Relaxed surfaces of NiTi2O5 (Cmcm)

Miller indices refer to the conventional cell with roughly a = 3.8 Å, b = 9.6 Å, c = 10.0 Å. A slab's termination, or an adsorbate's site, needn't be the most stable one. Unless it was free, the lattice is the bulk crystal's, which may come from another functional.

A (023) slab (8 Ni, 40 O and 16 Ti atoms), relaxed in r2SCAN+U:
64
Lattice="3.7885 0 0 1.8942 17.5265 0 0 0 25.2566" pbc="T T F"
O 3.788 2.488 7.331
O 1.894 8.153 7.796
O 3.788 5.499 7.92
O 1.894 0.326 8.083
Ni 1.894 6.197 8.13
O 1.894 11.849 8.209
Ti 3.788 0.927 8.325
Ti 3.788 3.79 8.616
Ti 1.894 9.657 8.574
O 3.788 10.15 8.643
Ti 3.788 12.235 8.71
Ni 3.788 16.06 8.996
O 1.894 4.014 9.107
O 3.788 14.01 9.078
O 1.894 16.524 9.391
O 3.788 1.963 9.734
O 1.894 6.459 10.082
O 1.894 9.397 10.476
O 3.788 11.988 10.532
O 3.788 4.353 10.829
Ni 3.788 10.021 10.911
Ti 1.894 4.713 11.008
O 3.788 15.809 11.121
Ti 3.788 13.756 11.192
O 1.894 14.105 11.335
Ti 1.894 16.295 11.304
Ti 1.894 7.587 11.488
Ni 3.788 2.374 11.63
O 3.788 8.018 11.747
O 3.788 0.438 11.972
O 1.894 2.988 12.17
O 1.894 5.922 12.435
O 3.788 10.432 12.821
O 3.788 13.365 13.087
O 1.894 15.916 13.286
O 1.894 8.336 13.51
Ni 1.894 13.98 13.627
Ti 3.788 8.768 13.767
O 3.788 2.25 13.922
Ti 3.788 0.059 13.953
O 1.894 0.545 14.136
Ti 1.894 2.599 14.064
Ti 3.788 11.641 14.247
Ni 1.894 6.333 14.345
O 1.894 12.002 14.428
O 1.894 4.366 14.725
O 3.788 6.957 14.781
O 3.788 9.895 15.174
O 1.894 14.392 15.523
O 1.894 17.357 15.866
O 1.894 2.344 16.179
O 3.788 12.34 16.15
Ni 1.894 0.294 16.261
Ti 1.894 4.119 16.546
O 1.894 6.204 16.614
Ti 1.894 12.564 16.64
Ti 3.788 6.698 16.682
Ti 1.894 15.427 16.932
O 3.788 4.505 17.048
Ni 3.788 10.158 17.126
O 3.788 16.028 17.174
O 1.894 10.855 17.337
O 3.788 8.202 17.46
O 1.894 13.866 17.926

A (110) slab (6 Ni, 30 O and 12 Ti atoms), relaxed in r2SCAN+U:
48
Lattice="5.1663 0 0 0 9.9628 0 0 0 23.9719" pbc="T T F"
O 1.116 5.499 7.424
O 1.116 9.445 7.424
O 2.054 2.491 7.517
Ni 2.094 7.472 7.832
Ti 2.465 0.735 8.1
Ti 2.465 4.246 8.1
O 3.438 6.08 8.071
O 3.438 8.864 8.071
O 4.213 1.106 8.656
O 4.213 3.875 8.656
Ti 5.033 5.624 8.791
Ti 5.033 9.32 8.791
Ni 0.266 2.491 9.247
O 0.64 7.472 9.194
O 1.489 0.781 9.635
O 1.489 4.201 9.635
O 4.759 5.568 10.831
O 4.759 9.376 10.831
Ni 0.678 7.472 11.21
O 0.343 2.491 11.266
Ti 1.143 0.678 11.613
Ti 1.143 4.303 11.613
O 2 6.094 11.705
O 2 8.85 11.705
O 2.776 1.112 12.267
O 2.776 3.869 12.267
Ti 3.633 5.66 12.358
Ti 3.633 9.284 12.358
O 4.433 7.472 12.706
Ni 4.097 2.491 12.761
O 0.017 0.587 13.141
O 0.017 4.395 13.141
O 3.288 5.762 14.337
O 3.288 9.182 14.337
Ni 4.511 7.472 14.725
O 4.137 2.491 14.778
Ti 4.909 0.642 15.18
Ti 4.909 4.339 15.18
O 0.563 6.088 15.317
O 0.563 8.857 15.317
O 1.338 1.099 15.9
O 1.338 3.883 15.9
Ti 2.311 5.717 15.871
Ti 2.311 9.227 15.871
Ni 2.682 2.491 16.139
O 3.66 0.518 16.548
O 3.66 4.463 16.548
O 2.722 7.472 16.456

A (010) slab (6 Ni, 30 O and 12 Ti atoms), relaxed in r2SCAN+U:
48
Lattice="3.7885 0 0 0 9.9628 0 0 0 30.195" pbc="T T F"
Ni 0 7.472 8.207
O 1.894 7.472 8.308
O 0 5.606 8.46
O 0 9.339 8.46
Ti 1.894 5.544 9.077
Ti 1.894 9.4 9.077
O 1.894 1.12 9.824
O 1.894 3.861 9.824
O 1.894 6.097 10.77
O 1.894 8.847 10.77
Ti 1.894 0.71 11.582
Ti 1.894 4.271 11.582
O 0 0.637 12.059
O 0 4.345 12.059
Ni 1.894 7.472 12.182
O 1.894 2.491 12.477
O 0 7.472 12.942
Ni 0 2.491 13.245
O 1.894 5.593 13.319
O 1.894 9.351 13.319
Ti 0 5.646 13.79
Ti 0 9.298 13.79
O 0 1.123 14.653
O 0 3.858 14.653
O 0 6.105 15.54
O 0 8.84 15.54
Ti 0 0.664 16.403
Ti 0 4.317 16.403
O 1.894 0.612 16.874
O 1.894 4.369 16.874
Ni 0 7.472 16.949
O 0 2.491 17.251
O 1.894 7.472 17.718
Ni 1.894 2.491 18.011
O 0 5.618 18.135
O 0 9.326 18.135
Ti 1.894 5.692 18.612
Ti 1.894 9.252 18.612
O 1.894 1.116 19.424
O 1.894 3.865 19.424
O 1.894 6.101 20.37
O 1.894 8.843 20.37
Ti 1.894 0.563 21.116
Ti 1.894 4.418 21.116
O 0 0.624 21.734
O 0 4.357 21.734
O 1.894 2.491 21.886
Ni 0 2.491 21.987

A (021) slab (6 Ni, 30 O and 12 Ti atoms, net moment 2 μB), relaxed in r2SCAN+U with the first 23 atoms held:
48
Lattice="3.7885 0 0 1.8942 11.0616 0 0 0 28.9582" pbc="T T F"
Ni 1.894 0.656 11.679
O 1.894 2.846 11.917
O 3.788 0.997 12.386
Ti 3.788 3.004 12.367
O 3.788 4.994 12.353
Ti 3.788 8.621 12.547
O 1.894 8.875 12.95
O 3.788 10.54 13.541
Ti 1.894 10.795 13.945
O 3.788 3.36 14.139
Ti 3.788 5.351 14.125
O 3.788 7.357 14.105
O 1.894 5.508 14.575
Ni 1.894 7.698 14.812
O 3.788 0.898 15.327
O 1.894 9.545 15.494
Ni 3.788 2.744 16.008
O 3.788 4.935 16.246
O 1.894 3.086 16.715
Ti 1.894 5.092 16.696
O 1.894 7.082 16.682
Ti 1.894 10.71 16.876
O 3.788 10.964 17.279
O 3.788 0.802 7.53
O 1.894 3 8.003
Ti 1.894 1.188 8.063
Ni 1.894 10.076 8.062
O 3.788 10.064 8.176
O 1.894 8.511 9.137
Ti 3.788 8.763 9.654
O 1.894 1.302 9.811
Ti 1.894 3.417 9.804
O 1.894 5.252 9.976
O 3.788 3.408 10.276
Ni 3.788 5.552 10.502
O 3.788 9.89 11.026
O 3.788 7.469 11.089
O 3.788 1.553 17.875
Ti 1.894 1.797 18.265
Ti 1.894 7.327 18.438
O 1.894 9.446 18.387
O 1.894 5.475 18.469
O 3.788 7.655 18.946
Ni 3.788 9.668 18.93
O 1.894 2.852 19.728
O 1.894 0.379 19.811
Ti 1.894 1.633 21.071
O 3.788 1.643 21.625

A (011) slab (6 Ni, 30 O and 12 Ti atoms), relaxed in r2SCAN+U:
48
Lattice="3.7885 0 0 0 13.8443 0 0 0 25.0359" pbc="T T F"
O 0 13.196 7.149
Ti 1.894 13.372 7.666
O 0 7.151 7.93
O 1.894 4.921 8.238
O 1.894 1.066 8.516
Ti 0 5.43 8.607
Ni 1.894 3.029 8.851
O 0 9.971 9.074
O 0 3.375 9.304
O 1.894 12.521 9.31
Ti 0 8.153 9.453
Ni 1.894 10.471 9.469
O 1.894 8.327 9.944
O 0 6.178 10.19
Ti 1.894 0.196 10.459
O 0 0.531 10.685
O 1.894 2.247 10.846
Ti 0 2.691 11.114
O 1.894 10.512 11.42
O 0 8.298 11.714
Ti 1.894 8.646 12.003
O 0 4.225 12.066
Ni 0 6.202 12.138
O 1.894 13.314 12.239
O 1.894 6.711 12.796
Ni 0 13.822 12.897
O 0 1.955 12.969
Ti 1.894 11.379 13.033
O 0 11.727 13.32
O 1.894 9.512 13.615
Ti 0 3.489 13.922
O 1.894 3.933 14.189
O 0 5.649 14.349
Ti 1.894 5.984 14.577
O 0 0.002 14.845
O 1.894 11.697 15.091
Ni 1.894 9.553 15.567
Ti 0 11.871 15.582
O 0 2.805 15.731
O 1.894 7.503 15.725
O 0 10.053 15.961
Ni 1.894 3.15 16.185
Ti 0 0.75 16.429
O 1.894 5.114 16.518
O 1.894 1.259 16.798
O 0 12.873 17.106
Ti 1.894 6.652 17.369
O 0 6.828 17.885

A (021) slab (6 Ni, 30 O and 12 Ti atoms), relaxed in r2SCAN+U:
48
Lattice="3.7885 0 0 1.8942 11.0616 0 0 0 27.8541" pbc="T T F"
O 1.894 7.739 7.473
O 3.788 0.596 8.245
Ni 1.894 9.642 8.171
O 1.894 2.827 8.62
Ti 1.894 0.956 8.745
O 3.788 9.881 8.77
Ti 1.894 6.866 8.93
O 3.788 6.801 9.343
O 1.894 8.48 10.016
Ti 1.894 3.303 10.367
O 1.894 5.229 10.379
Ti 3.788 8.773 10.39
O 1.894 1.245 10.48
O 3.788 3.391 10.887
Ni 3.788 5.619 11.127
O 3.788 9.917 11.731
O 3.788 7.468 11.878
Ni 1.894 0.712 12.362
O 1.894 2.852 12.573
Ti 3.788 3.058 13.003
O 3.788 4.996 13.032
O 3.788 1.005 13.057
Ti 3.788 8.598 13.292
O 1.894 8.886 13.616
O 3.788 10.531 14.238
Ti 1.894 10.818 14.562
O 3.788 3.358 14.822
O 3.788 7.35 14.797
Ti 3.788 5.296 14.851
O 1.894 5.503 15.281
Ni 1.894 7.642 15.492
O 3.788 0.886 15.976
O 1.894 9.499 16.123
Ni 3.788 2.736 16.727
O 3.788 4.964 16.966
O 1.894 7.109 17.374
O 1.894 3.125 17.474
Ti 1.894 5.051 17.487
Ti 1.894 10.643 17.464
O 3.788 10.936 17.838
O 3.788 1.554 18.512
Ti 1.894 1.488 18.925
Ti 1.894 7.398 19.11
O 1.894 9.535 19.083
O 1.894 5.527 19.234
O 3.788 7.758 19.609
Ni 3.788 9.774 19.683
O 1.894 0.615 20.381

A (041) slab (10 Ni, 50 O and 20 Ti atoms, net moment 2 μB), relaxed in r2SCAN+U with the first 42 atoms held:
80
Lattice="3.7885 0 0 1.8942 20.497 0 0 0 29.3596" pbc="T T F"
Ti 3.788 7.448 11.706
Ni 3.788 4.238 11.9
Ni 3.788 19.64 12.022
Ti 3.788 16.431 12.217
O 1.894 1.234 12.717
O 3.788 10.952 12.662
O 1.894 16.594 12.665
O 1.894 19.825 12.786
O 3.788 5.899 12.956
Ti 3.788 12.901 13.068
Ti 3.788 1.293 13.19
O 3.788 8.295 13.303
O 1.894 12.959 13.541
O 3.788 14.866 13.473
O 3.788 3.241 13.597
O 3.788 18.096 13.594
Ti 1.894 18.26 14.042
Ni 1.894 15.05 14.236
Ni 3.788 9.955 14.359
Ti 3.788 6.746 14.553
O 3.788 1.267 14.998
O 1.894 6.909 15.001
O 1.894 10.14 15.122
O 3.788 12.046 15.053
O 1.894 16.711 15.292
Ti 3.788 3.216 15.404
Ti 1.894 12.105 15.527
O 1.894 19.107 15.639
O 3.788 5.181 15.809
O 1.894 3.275 15.878
O 3.788 8.411 15.93
O 1.894 14.053 15.933
Ti 1.894 8.575 16.378
Ni 1.894 5.365 16.572
Ni 3.788 0.27 16.695
Ti 1.894 17.558 16.889
O 1.894 12.079 17.334
O 3.788 17.721 17.337
O 3.788 2.361 17.39
O 1.894 0.455 17.458
O 1.894 7.026 17.628
Ti 1.894 14.028 17.741
O 3.788 0.13 8.025
Ni 1.894 18.761 8.183
O 3.788 18.756 8.294
Ti 1.894 0.376 8.619
O 1.894 2.192 8.921
O 1.894 16.995 8.869
Ti 3.788 17.093 9.467
Ni 1.894 8.962 10.111
O 1.894 0.188 10.361
O 3.788 8.961 10.404
O 1.894 10.885 10.352
O 3.788 15.615 10.612
Ti 1.894 2.25 10.755
Ti 3.788 11.133 10.9
O 3.788 17.996 11.005
O 3.788 2.166 11.236
O 1.894 7.312 11.204
O 3.788 12.9 11.228
O 1.894 4.037 11.312
Ti 1.894 2.401 17.865
O 1.894 9.426 17.971
O 1.894 16.018 18.145
O 1.894 4.353 18.275
O 3.788 14.185 18.304
O 1.894 19.208 18.279
Ni 3.788 16.149 18.721
Ti 3.788 19.379 18.701
Ti 1.894 8.011 19.123
O 1.894 2.359 19.676
O 3.788 8.112 19.712
O 3.788 17.684 19.939
Ti 1.894 4.151 20.05
O 3.788 20.12 20.349
O 1.894 6.269 20.377
O 3.788 4.327 20.622
Ni 3.788 6.312 20.552
Ti 3.788 18.663 21.424
O 1.894 18.561 21.97
